Relaxed structures: Fm-3m Mg2Si(110) on Immm Rb2PtS2(011)

4 cells of Mg2Si(110) on 5 of Rb2PtS2(011), with [1-11] along [51-1]; the film is strained by +1.8% and −3.6% in the plane and +0.5% along its normal. The learned potential PET-MAD placed the film on the substrate, for up to three pairs of terminations. DFT then relaxed up to 6 Å on each side of the interface, with the rest of the substrate held and the rest of the film rigid, and the same atoms of each slab alone.

The interface (80 Mg, 20 Pt, 40 Rb, 40 S and 40 Si atoms), relaxed in r2SCAN+rVV10:
220
Lattice="-9.1037 -6.0955 0 9.1037 -6.0955 0 0 0 57.6" pbc="T T F"
Rb -0.003 -10.524 6.939
Rb -5.465 -4.429 6.939
Rb -1.823 -4.429 6.939
Rb 1.818 -4.429 6.939
Rb 5.46 -4.429 6.939
S -5.467 -7.806 7.444
S -1.826 -7.806 7.444
S 1.816 -7.806 7.444
S 5.457 -7.806 7.444
S -0.005 -1.711 7.444
Pt -7.289 -6.911 8.677
Pt -3.648 -6.911 8.677
Pt -0.006 -6.911 8.677
Pt 3.635 -6.911 8.677
Pt 7.277 -6.911 8.677
S -0.006 -12.067 9.884
S -5.468 -5.971 9.884
S -1.827 -5.971 9.884
S 1.815 -5.971 9.884
S 5.456 -5.971 9.884
Rb -1.824 -9.305 10.503
Rb 1.817 -9.305 10.503
Rb -3.645 -3.21 10.503
Rb -0.004 -3.21 10.503
Rb 3.638 -3.21 10.503
Rb -7.283 -6.228 12.705
Rb -3.642 -6.228 12.705
Rb 0 -6.228 12.705
Rb 3.642 -6.228 12.705
Rb 7.283 -6.228 12.705
S -3.641 -9.562 13.277
S 0 -9.562 13.277
S 3.642 -9.562 13.277
S -1.821 -3.466 13.277
S 1.821 -3.466 13.277
Pt -1.821 -8.652 14.503
Pt 1.821 -8.652 14.503
Pt -3.642 -2.557 14.503
Pt 0 -2.557 14.503
Pt 3.642 -2.557 14.503
S -3.642 -7.743 15.729
S 0 -7.743 15.729
S 3.642 -7.743 15.729
S -1.821 -1.647 15.729
S 1.821 -1.647 15.729
Rb 0 -11.077 16.301
Rb -5.462 -4.981 16.301
Rb -1.821 -4.981 16.301
Rb 1.821 -4.981 16.301
Rb 5.462 -4.981 16.301
Rb -5.462 -7.997 18.538
Rb -1.821 -7.997 18.538
Rb 1.821 -7.997 18.538
Rb 5.462 -7.997 18.538
Rb 0 -1.902 18.538
S -7.283 -5.236 19.11
S -3.642 -5.236 19.11
S 0 -5.236 19.11
S 3.641 -5.236 19.11
S 7.283 -5.236 19.11
Pt 0 -10.422 20.336
Pt -5.462 -4.326 20.336
Pt -1.821 -4.326 20.336
Pt 1.821 -4.326 20.336
Pt 5.462 -4.326 20.336
S -1.821 -9.512 21.562
S 1.821 -9.512 21.562
S -3.642 -3.417 21.562
S 0 -3.417 21.562
S 3.642 -3.417 21.562
Rb -7.283 -6.75 22.134
Rb -3.642 -6.751 22.134
Rb 0 -6.751 22.134
Rb 3.642 -6.75 22.134
Rb 7.283 -6.75 22.134
Rb 0.056 -9.887 24.344
Rb -5.464 -3.775 24.344
Rb -1.879 -3.792 24.343
Rb 1.783 -3.737 24.301
Rb 5.502 -3.74 24.302
S -5.46 -7.119 24.659
S -1.672 -7.05 24.829
S -0.147 -0.957 24.82
S 1.913 -6.918 25.101
S 5.363 -6.923 25.096
Pt -7.289 -6.37 26.014
Pt -3.636 -6.371 26.022
Pt -0.01 -6.322 26.373
Pt 7.291 -6.324 26.361
Pt 3.641 -6.282 26.59
S -5.465 -5.634 27.275
Rb 3.643 -2.907 27.426
S 0.146 -11.796 27.532
Rb -1.759 -9.046 27.46
S -1.971 -5.706 27.549
Rb -0.063 -2.948 27.457
Rb 1.841 -9.083 27.582
Rb -3.662 -2.988 27.578
S 1.705 -5.751 27.998
S 5.582 -5.754 27.99
Mg 1.411 -7.133 30.366
Mg 5.891 -7.13 30.363
Si -0.882 -8.71 30.569
Si 3.652 -8.746 30.55
Mg -3.123 -7.193 30.553
Mg 1.419 -4.059 30.562
Mg 5.886 -4.053 30.573
Si -0.916 -2.613 30.569
Si 3.654 -2.55 30.593
Mg 1.328 -1.103 30.563
Mg 1.362 -10.038 30.891
Mg -3.16 -3.94 30.889
Mg 3.652 -7.24 32.745
Si 1.398 -5.685 32.706
Si 5.907 -5.686 32.706
Mg -0.957 -10.249 32.806
Mg -5.449 -7.212 32.815
Mg -0.852 -7.23 32.777
Si -7.747 -5.707 32.8
Si -3.154 -5.706 32.797
Mg -5.45 -4.167 32.838
Mg -0.841 -4.153 32.804
Mg 3.651 -4.138 32.786
Mg -0.947 -1.134 32.777
Mg 1.366 -10.245 35.045
Mg 1.387 -7.215 35.017
Mg 5.918 -7.215 35.018
Mg 1.386 -4.159 35.022
Mg 5.919 -4.159 35.023
Mg -3.164 -4.149 35.044
Si -0.898 -8.732 35.057
Si 3.653 -8.729 35.057
Mg -3.165 -7.231 35.051
Si -0.9 -2.637 35.057
Si 3.653 -2.64 35.061
Mg 1.367 -1.135 35.052
Mg -0.9 -10.262 37.283
Mg -5.45 -7.206 37.282
Mg -0.898 -7.207 37.282
Mg 3.653 -7.207 37.282
Si -7.727 -5.687 37.283
Si -3.175 -5.687 37.283
Si 1.377 -5.687 37.283
Si 5.929 -5.687 37.283
Mg -5.451 -4.166 37.283
Mg -0.9 -4.166 37.283
Mg 3.652 -4.166 37.283
Mg -0.898 -1.111 37.282
Mg 1.377 -10.254 39.529
Si -0.899 -8.735 39.53
Si 3.653 -8.735 39.53
Mg -3.176 -7.214 39.53
Mg 1.376 -7.214 39.53
Mg 5.928 -7.214 39.53
Mg -3.175 -4.159 39.529
Mg 1.377 -4.159 39.529
Mg 5.929 -4.159 39.529
Si -0.899 -2.639 39.53
Si 3.653 -2.639 39.53
Mg 1.376 -1.119 39.53
Mg -0.9 -10.262 41.777
Mg -5.45 -7.206 41.776
Mg -0.898 -7.207 41.776
Mg 3.653 -7.207 41.776
Si -7.727 -5.687 41.777
Si -3.175 -5.687 41.777
Si 1.377 -5.687 41.777
Si 5.929 -5.687 41.777
Mg -5.451 -4.166 41.777
Mg -0.9 -4.166 41.777
Mg 3.652 -4.166 41.777
Mg -0.898 -1.111 41.776
Mg 1.377 -10.254 44.023
Si -0.899 -8.735 44.023
Si 3.653 -8.735 44.023
Mg -3.176 -7.214 44.024
Mg 1.376 -7.214 44.024
Mg 5.928 -7.214 44.024
Mg -3.175 -4.159 44.023
Mg 1.377 -4.159 44.023
Mg 5.929 -4.159 44.023
Si -0.899 -2.639 44.023
Si 3.653 -2.639 44.023
Mg 1.376 -1.119 44.024
Mg -0.9 -10.262 46.271
Mg -5.45 -7.206 46.27
Mg -0.898 -7.207 46.27
Mg 3.653 -7.207 46.27
Si -7.727 -5.687 46.27
Si -3.175 -5.687 46.27
Si 1.377 -5.687 46.27
Si 5.929 -5.687 46.27
Mg -5.451 -4.166 46.271
Mg -0.9 -4.166 46.271
Mg 3.652 -4.166 46.271
Mg -0.898 -1.111 46.27
Mg 1.379 -10.279 48.539
Si -0.897 -8.733 48.538
Si 3.655 -8.733 48.538
Mg -3.173 -7.185 48.542
Mg 1.379 -7.185 48.542
Mg 5.93 -7.185 48.542
Mg -3.173 -4.184 48.539
Mg 1.379 -4.184 48.539
Mg 5.931 -4.184 48.539
Si -0.897 -2.638 48.538
Si 3.655 -2.638 48.538
Mg 1.379 -1.09 48.542
Mg -0.898 -10.363 50.661
Mg -5.45 -7.109 50.667
Mg -0.898 -7.109 50.667
Mg 3.654 -7.109 50.667
Mg -5.45 -4.268 50.661
Mg -0.898 -4.268 50.661
Mg 3.654 -4.268 50.661
Mg -0.898 -1.014 50.667
Si -7.726 -5.685 50.808
Si -3.174 -5.685 50.808
Si 1.378 -5.685 50.808
Si 5.93 -5.685 50.808

The strained slab of Fm-3m Mg2Si(110) alone (80 Mg and 40 Si atoms), relaxed in r2SCAN+rVV10:
120
Lattice="-9.1037 -6.0955 0 9.1037 -6.0955 0 0 0 33.6" pbc="T T F"
Si -0.901 -8.793 6.643
Si 3.651 -8.793 6.643
Si -0.901 -2.698 6.643
Si 3.651 -2.697 6.643
Mg 1.375 -10.211 6.776
Mg -3.177 -7.375 6.777
Mg 1.375 -7.375 6.776
Mg 5.927 -7.375 6.777
Mg -3.177 -4.116 6.775
Mg 1.375 -4.116 6.775
Mg 5.927 -4.116 6.775
Mg 1.375 -1.28 6.777
Mg -0.902 -10.293 8.918
Mg -5.454 -7.293 8.919
Mg -0.901 -7.293 8.919
Mg 3.65 -7.293 8.918
Si -7.729 -5.745 8.899
Si -3.178 -5.745 8.899
Si 1.374 -5.745 8.899
Si 5.926 -5.745 8.899
Mg -5.454 -4.197 8.918
Mg -0.902 -4.197 8.918
Mg 3.65 -4.197 8.918
Mg -0.902 -1.198 8.919
Mg 1.373 -10.305 11.178
Si -0.903 -8.793 11.194
Si 3.649 -8.793 11.194
Mg -3.179 -7.282 11.178
Mg 1.373 -7.282 11.178
Mg 5.925 -7.282 11.178
Mg -3.179 -4.21 11.178
Mg 1.373 -4.21 11.178
Mg 5.925 -4.21 11.178
Si -0.903 -2.698 11.194
Si 3.649 -2.698 11.194
Mg 1.373 -1.186 11.178
Mg -0.905 -10.321 13.419
Mg -5.456 -7.266 13.418
Mg -0.904 -7.266 13.418
Mg 3.648 -7.266 13.418
Si -7.732 -5.746 13.418
Si -3.18 -5.746 13.418
Si 1.372 -5.746 13.418
Si 5.924 -5.746 13.418
Mg -5.457 -4.226 13.419
Mg -0.905 -4.226 13.419
Mg 3.647 -4.226 13.419
Mg -0.904 -1.171 13.418
Mg 1.372 -10.314 15.665
Si -0.904 -8.794 15.665
Si 3.648 -8.794 15.665
Mg -3.181 -7.274 15.666
Mg 1.371 -7.274 15.666
Mg 5.923 -7.274 15.666
Mg -3.18 -4.218 15.665
Mg 1.372 -4.218 15.665
Mg 5.924 -4.218 15.665
Si -0.904 -2.699 15.665
Si 3.648 -2.699 15.665
Mg 1.371 -1.178 15.666
Mg -0.905 -10.321 17.913
Mg -5.456 -7.266 17.912
Mg -0.904 -7.266 17.912
Mg 3.648 -7.266 17.912
Si -7.732 -5.746 17.912
Si -3.18 -5.746 17.912
Si 1.372 -5.746 17.912
Si 5.924 -5.746 17.912
Mg -5.457 -4.226 17.913
Mg -0.905 -4.226 17.913
Mg 3.647 -4.226 17.913
Mg -0.904 -1.171 17.912
Mg 1.372 -10.314 20.159
Si -0.904 -8.794 20.159
Si 3.648 -8.794 20.159
Mg -3.181 -7.274 20.16
Mg 1.371 -7.274 20.16
Mg 5.923 -7.274 20.16
Mg -3.18 -4.218 20.159
Mg 1.372 -4.218 20.159
Mg 5.924 -4.218 20.159
Si -0.904 -2.699 20.159
Si 3.648 -2.699 20.159
Mg 1.371 -1.178 20.16
Mg -0.905 -10.321 22.406
Mg -5.456 -7.266 22.406
Mg -0.904 -7.266 22.406
Mg 3.648 -7.266 22.406
Si -7.732 -5.746 22.406
Si -3.18 -5.746 22.406
Si 1.372 -5.746 22.406
Si 5.924 -5.746 22.406
Mg -5.457 -4.226 22.406
Mg -0.905 -4.226 22.406
Mg 3.647 -4.226 22.406
Mg -0.904 -1.171 22.406
Mg 1.374 -10.339 24.675
Si -0.902 -8.793 24.673
Si 3.649 -8.793 24.673
Mg -3.179 -7.245 24.677
Mg 1.373 -7.245 24.677
Mg 5.925 -7.245 24.677
Mg -3.178 -4.243 24.675
Mg 1.374 -4.243 24.675
Mg 5.926 -4.243 24.675
Si -0.902 -2.697 24.673
Si 3.649 -2.697 24.673
Mg 1.373 -1.149 24.677
Mg -0.903 -10.422 26.797
Mg -5.455 -7.169 26.803
Mg -0.903 -7.169 26.803
Mg 3.648 -7.169 26.803
Mg -5.455 -4.327 26.797
Mg -0.903 -4.327 26.797
Mg 3.648 -4.327 26.797
Mg -0.903 -1.073 26.803
Si -7.731 -5.744 26.943
Si -3.179 -5.744 26.943
Si 1.373 -5.744 26.943
Si 5.925 -5.744 26.943
